Relaxed structures from a DFT study of a Si dangling bond (backed by two N and one O) near the interface of Si4O5N2 on Si(001)

They can include metastable forms and reference structures, such as a clean host or a free molecule. Learned potentials proposed many of the starting structures, and made any amorphous part.

A reaction's end (H6N22O54Si154), relaxed in HSE06:
236
Lattice="11.5491 0 0 0 11.5491 0 -0.5436 -0.5228 28.8671" pbc="T T T"
O 10.913 7.281 0.158
O 3.299 11.318 0.341
O 0.39 11.351 0.323
Si 10.299 11.416 0.518
Si 9.299 3.83 0.57
O 5.15 6.03 0.611
Si 4.939 11.248 0.63
Si 2.195 3.563 0.662
Si 4.572 7.538 0.675
Si 5.179 3.289 0.829
Si 9.473 7.443 0.998
Si 2.273 7.582 1.039
Si 1.843 11.35 1.134
Si 9.565 1.786 1.827
O 5.553 8.074 1.858
Si 5.465 5.237 2.049
Si 1.797 5.521 2.043
Si 9.556 9.572 1.969
Si 5.479 1.459 2.135
Si 1.842 1.829 2.24
Si 9.381 5.511 2.225
Si 5.531 9.665 2.298
Si 1.815 9.422 2.392
Si 7.58 1.718 3.266
Si 11.357 1.858 3.42
Si 7.393 5.598 3.421
Si 11.401 5.555 3.434
Si 7.618 9.649 3.395
Si 3.649 5.56 3.521
Si 11.336 9.451 3.525
Si 3.699 1.723 3.638
Si 3.687 9.566 3.749
Si 7.496 3.645 4.738
Si 7.498 7.606 4.707
Si 7.583 -0.068 4.821
Si 11.354 7.493 4.819
Si 11.363 11.447 4.788
Si 3.701 3.684 4.924
Si 11.377 3.701 4.867
Si 3.698 7.513 4.883
Si 3.641 11.448 5.06
Si 9.405 7.529 6.14
Si 9.476 -0.107 6.195
Si 1.746 3.682 6.241
Si 5.646 3.67 6.221
Si 9.413 3.697 6.167
Si 1.734 7.532 6.192
Si 5.642 7.554 6.188
Si 5.659 11.424 6.224
Si 1.665 11.434 6.258
Si 9.418 5.627 7.543
Si 1.708 9.473 7.537
Si 9.444 9.477 7.51
Si 1.723 1.78 7.616
Si 5.627 1.764 7.597
Si 9.454 1.791 7.574
Si 1.745 5.627 7.582
Si 5.649 5.625 7.555
Si 5.619 9.481 7.554
Si 3.68 1.752 8.921
Si 7.537 1.758 8.946
Si 3.699 5.633 8.916
Si 11.353 5.631 8.927
Si 3.649 9.496 8.87
Si 7.539 9.49 8.911
Si 11.356 9.486 8.904
Si 11.364 1.779 8.96
Si 7.533 5.63 8.951
Si -0.174 -0.162 10.312
Si 3.66 -0.169 10.283
Si 7.526 -0.161 10.321
Si -0.174 3.697 10.294
Si 3.686 3.677 10.258
Si 7.523 3.682 10.275
Si -0.174 7.588 10.271
Si 3.66 7.598 10.252
Si 7.533 7.584 10.28
Si 9.438 3.646 11.615
Si 1.772 3.661 11.633
Si 5.599 3.684 11.625
Si 9.464 7.61 11.627
Si 5.583 7.663 11.606
Si 1.764 -0.17 11.686
Si 5.566 -0.16 11.661
Si 9.457 -0.154 11.683
Si 1.748 7.562 11.652
Si 9.484 5.617 12.836
Si 5.537 5.696 12.838
Si 5.564 1.76 13.013
Si 1.757 5.591 12.958
Si 1.747 1.759 13.055
Si 9.444 1.764 13.053
Si 1.803 9.463 13.078
Si 5.616 9.524 13.11
Si 9.449 9.496 13.075
Si 7.516 5.778 14.03
Si -0.211 5.443 14.244
Si 3.698 5.674 14.3
Si -0.183 1.715 14.436
Si 7.481 1.726 14.377
Si 3.675 1.814 14.431
Si -0.152 9.423 14.398
Si 3.713 9.459 14.524
Si 7.556 9.628 14.513
Si 7.331 3.864 15.276
Si -0.124 7.365 15.527
Si 7.531 7.545 15.579
Si 3.613 3.811 15.737
Si -0.186 -0.229 15.804
Si 3.731 -0.098 15.811
Si -0.264 3.621 15.828
Si 3.74 7.469 15.863
Si 7.617 -0.01 16.054
Si 9.065 3.864 16.743
Si 5.625 4.448 16.786
Si 9.484 7.078 16.769
Si 5.787 6.797 16.942
Si 1.692 6.877 16.919
Si 1.745 0.191 17.016
H 1.728 1.691 17.011
Si 1.705 4.373 17.056
Si 5.571 -0.034 17.31
N 9.289 5.428 17.414
Si 9.678 -0.035 17.473
O 8.294 2.758 17.761
O 1.392 7.836 18.224
O 5.354 10.122 18.208
O 6.037 3.949 18.33
N 5.641 1.35 18.423
N 9.757 7.637 18.404
O 9.468 10.234 18.446
O 10.238 1.114 18.535
O 1.978 3.713 18.542
O 6.294 6.979 18.497
Si 6.896 2.598 18.594
Si 9.695 6.015 18.947
Si 1.843 -0.046 19.353
Si 9.383 8.942 19.412
O 11.124 5.458 19.463
N 3.556 -0.095 19.609
O 3.418 8.675 19.567
Si 4.425 9.95 19.552
Si 1.813 8.375 19.681
Si 4.535 1.328 19.788
N 1.043 1.492 19.942
Si 7.139 7.072 19.88
Si 10.868 1.318 20.035
Si 1.918 3.045 20.022
N 7.799 8.675 20.013
N 1.19 9.992 20.041
O 7.403 2.311 20.094
N 8.483 5.936 20.127
N 3.476 2.527 20.568
O 1.356 7.108 20.674
O 10.378 9.03 20.743
O 7.554 -0.3 20.826
Si 0.441 5.712 20.815
O 5.411 9.715 20.808
O 10.617 -0.011 20.906
O 10.146 2.485 20.904
H 6.138 6.848 20.926
O 1.319 4.303 20.961
Si 7.012 9.746 21.073
Si 7.042 1.191 21.229
Si -0.094 10.19 21.171
N 5.362 1.17 21.334
Si 9.013 5.654 21.732
N 10.748 5.886 22.03
H 2.9 0.519 22.081
Si 3.875 1.612 22.068
O 8.639 4.159 22.214
Si 9.25 2.671 22.265
O 7.981 1.669 22.451
O 8.084 6.69 22.56
O 7.304 9.262 22.602
O 0.547 10.362 22.662
Si 7.215 7.813 23.319
O 5.629 7.429 23.372
O 3.951 2.041 23.64
O 10.155 2.438 23.573
H 1.254 4.744 23.726
Si 10.952 6.17 23.72
O 10.792 7.75 24.084
Si 1.006 10.886 24.154
H 7.072 4.378 24.346
N 0.847 5.462 24.309
O 3.225 8.084 24.346
O 2.505 -0.055 24.363
O 9.634 5.545 24.45
O 0.041 0.542 24.61
Si 4.705 7.51 24.698
Si 3.581 1.041 24.911
Si 10.482 1.658 24.945
N 7.818 7.751 24.921
N 0.879 9.483 25.123
N 7.108 4.954 25.173
Si 8.377 6.094 25.314
O 4.904 0.261 25.422
O 4.607 6.028 25.381
Si 10.907 8.755 25.356
Si 2.192 8.493 25.548
O 9.784 9.906 25.465
O 9.211 0.911 25.616
N 5.369 8.618 25.833
O 11.01 2.765 25.985
Si 1.339 5.542 25.962
Si 7.05 8.832 26.041
N 7.265 10.554 26.038
O 3.042 1.959 26.128
Si 5.737 5.146 26.174
O 1.802 7.068 26.214
Si 8.895 11.012 26.264
O 2.469 4.466 26.388
Si 5.917 -0.085 26.659
O 10.895 7.908 26.727
O 2.95 9.363 26.665
N 5.096 3.679 26.802
N 8.871 6.167 26.936
Si 3.401 3.292 27.012
N -0.005 5.245 27.002
Si 4.444 9.097 27.185
O 6.462 1.297 27.305
Si -0.404 3.607 27.349
O 6.301 6.029 27.425
Si 10.459 6.507 27.423
O 7.449 8.38 27.554
Si 6.065 2.75 27.936
Si 7.632 6.798 27.944
N 5.086 10.537 27.887
O 9.217 11.014 27.857
O 0.705 2.841 28.224
O 4.369 7.896 28.246
O 9.868 3.582 28.304
O 7.419 3.422 28.504
H 1.215 7.286 28.547
N 3.181 2.995 28.727

A reaction's end (H6N22O54Si154), relaxed in HSE06:
236
Lattice="11.5491 0 0 0 11.5491 0 -0.5436 -0.5228 28.8671" pbc="T T T"
O 10.923 7.249 0.163
O 0.398 11.331 0.332
O 3.306 11.293 0.352
Si 10.307 11.401 0.522
Si 9.302 3.806 0.572
O 5.145 5.999 0.618
Si 2.213 3.533 0.655
Si 4.57 7.507 0.691
Si 4.944 11.211 0.653
Si 5.186 3.261 0.815
Si 9.483 7.413 1.002
Si 2.271 7.562 1.044
Si 1.85 11.329 1.143
Si 9.57 1.769 1.832
O 5.547 8.041 1.878
Si 1.802 5.496 2.038
Si 9.556 9.551 1.964
Si 5.485 1.439 2.137
Si 5.463 5.204 2.053
Si 1.85 1.812 2.243
Si 9.378 5.486 2.232
Si 5.528 9.633 2.317
Si 1.816 9.402 2.4
Si 7.583 1.708 3.268
Si 11.362 1.85 3.422
Si 11.403 5.537 3.433
Si 7.389 5.583 3.423
Si 7.621 9.632 3.397
Si 3.647 5.543 3.523
Si 11.334 9.44 3.526
Si 3.705 1.712 3.641
Si 3.683 9.55 3.762
Si 7.496 3.635 4.743
Si 7.498 7.593 4.709
Si 7.583 -0.079 4.819
Si 11.351 7.481 4.816
Si 11.361 11.439 4.786
Si 3.699 3.673 4.929
Si 11.378 3.692 4.872
Si 3.693 7.496 4.888
Si 3.638 11.44 5.061
Si 9.404 7.523 6.141
Si 9.476 -0.109 6.195
Si 1.744 3.678 6.247
Si 5.644 3.668 6.224
Si 9.412 3.695 6.17
Si 1.728 7.525 6.193
Si 5.64 7.549 6.189
Si 5.658 11.424 6.221
Si 1.661 11.433 6.257
Si 9.416 5.626 7.548
Si 1.702 9.474 7.533
Si 5.612 9.482 7.546
Si 9.441 9.476 7.508
Si 1.717 1.778 7.618
Si 5.622 1.764 7.595
Si 9.451 1.79 7.575
Si 1.74 5.625 7.587
Si 5.647 5.625 7.559
Si 3.675 1.757 8.92
Si 7.531 1.765 8.943
Si 3.695 5.641 8.919
Si 11.349 5.637 8.934
Si 3.644 9.505 8.861
Si 7.53 9.499 8.901
Si 11.352 9.492 8.903
Si 11.358 1.784 8.964
Si 7.531 5.637 8.955
Si 3.653 7.614 10.246
Si -0.181 -0.155 10.315
Si 3.655 -0.162 10.279
Si 7.514 -0.153 10.314
Si -0.18 3.702 10.3
Si 3.68 3.684 10.257
Si 7.517 3.687 10.275
Si -0.178 7.599 10.274
Si 7.521 7.601 10.274
Si 1.769 3.673 11.635
Si 5.591 3.695 11.624
Si 9.429 3.656 11.619
Si 9.45 7.644 11.617
Si 5.572 7.685 11.601
Si 1.762 -0.158 11.684
Si 5.558 -0.145 11.659
Si 9.442 -0.141 11.675
Si 1.747 7.586 11.652
Si 9.451 5.649 12.809
Si 5.514 5.714 12.824
Si 1.753 5.613 12.949
Si 5.557 1.774 13.016
Si 1.752 1.769 13.055
Si 9.431 1.767 13.053
Si 1.802 9.486 13.087
Si 5.612 9.545 13.109
Si 9.439 9.524 13.08
Si 7.488 5.804 14.013
Si -0.24 5.507 14.194
Si 3.689 5.687 14.304
Si -0.185 1.724 14.419
Si 7.469 1.737 14.387
Si 3.674 1.831 14.444
Si -0.159 9.474 14.403
Si 3.718 9.487 14.532
Si 7.545 9.651 14.522
Si 7.299 3.891 15.255
Si -0.15 7.413 15.51
Si 7.504 7.559 15.573
Si 11.238 3.673 15.725
Si -0.153 -0.19 15.838
Si 3.766 -0.075 15.835
Si 3.591 3.829 15.755
Si 3.737 7.491 15.856
Si 7.616 0.006 16.079
Si 9.05 3.9 16.695
Si 5.617 4.449 16.8
Si 9.46 7.102 16.754
Si 1.605 4.447 16.944
Si 1.673 6.938 16.887
H 1.777 1.726 17.036
Si 5.772 6.803 16.953
Si 1.795 0.228 17.054
Si 5.582 -0.02 17.381
N 9.277 5.45 17.403
Si 9.694 0.009 17.487
O 8.296 2.744 17.667
O 1.417 7.879 18.218
O 6.056 3.922 18.337
O 5.288 10.159 18.288
O 1.616 3.803 18.441
N 9.718 7.671 18.387
N 5.683 1.317 18.519
O 6.279 6.987 18.509
O 9.45 10.28 18.458
O 10.277 1.15 18.553
Si 6.939 2.568 18.57
Si 9.674 6.048 18.935
Si 1.88 -0.001 19.404
Si 9.356 8.974 19.403
O 11.108 5.525 19.456
O 3.406 8.731 19.637
Si 1.803 8.422 19.684
Si 4.411 10.004 19.666
N 3.56 -0.031 19.831
Si 4.547 1.384 19.917
Si 1.845 3.123 19.884
H 4.081 3.629 19.939
Si 7.128 7.092 19.891
N 1.087 1.531 19.974
O 7.598 2.3 20.015
N 7.778 8.699 20.02
N 1.172 10.038 20.035
Si 10.906 1.357 20.052
N 3.526 2.787 20.071
N 8.475 5.959 20.126
O 1.341 7.159 20.672
O 10.357 9.062 20.727
O 7.538 -0.288 20.833
Si 0.44 5.757 20.798
O 10.628 0.035 20.926
O 10.236 2.549 20.921
O 1.352 4.365 20.903
H 6.132 6.864 20.94
O 5.412 9.744 20.901
Si 7.018 9.759 21.114
Si 7.144 1.244 21.172
Si -0.112 10.212 21.166
N 5.476 1.47 21.369
Si 9.026 5.672 21.725
N 10.759 5.899 22.025
O 8.671 4.174 22.213
Si 9.323 2.706 22.274
O 8.072 1.681 22.419
Si 4.903 2.704 22.537
O 8.099 6.699 22.562
O 7.346 9.271 22.632
O 0.514 10.33 22.663
Si 7.241 7.815 23.338
O 5.655 7.433 23.384
O 4.071 1.839 23.64
O 10.209 2.45 23.588
H 1.255 4.718 23.715
Si 10.963 6.156 23.721
O 10.801 7.733 24.09
Si 1.006 10.849 24.144
O 2.513 -0.112 24.282
H 7.024 4.442 24.289
N 0.854 5.436 24.303
O 9.647 5.526 24.447
O 3.246 8.062 24.353
O 0.058 0.513 24.621
Si 4.725 7.489 24.707
Si 3.61 0.924 24.894
Si 10.501 1.633 24.949
N 7.844 7.731 24.937
N 0.895 9.452 25.127
N 7.118 4.933 25.168
Si 8.391 6.067 25.318
O 4.621 6.001 25.379
Si 10.922 8.729 25.367
O 4.889 0.119 25.464
O 9.805 9.883 25.48
O 9.215 0.883 25.591
Si 2.209 8.461 25.553
N 5.388 8.579 25.858
O 11.011 2.728 26.007
Si 1.354 5.502 25.954
O 3.068 1.881 26.097
Si 7.068 8.797 26.064
N 7.285 10.515 26.064
Si 5.747 5.115 26.173
O 1.824 7.027 26.211
Si 8.911 10.992 26.267
O 2.471 4.4 26.354
Si 5.927 -0.146 26.689
O 10.911 7.875 26.733
O 2.964 9.327 26.677
N 5.103 3.638 26.783
N 8.885 6.127 26.939
Si 3.409 3.225 26.978
N 0.014 5.214 27.006
Si 4.456 9.056 27.205
O 6.453 1.257 27.301
Si -0.394 3.58 27.362
O 6.314 5.979 27.437
Si 10.474 6.473 27.427
O 7.464 8.336 27.574
Si 6.073 2.717 27.924
N 5.107 10.482 27.925
O 9.237 11.019 27.858
Si 7.644 6.751 27.952
O 0.71 2.803 28.231
O 9.886 3.579 28.328
O 4.375 7.851 28.257
O 7.435 3.379 28.484
H 1.22 7.273 28.55
N 3.191 2.952 28.704
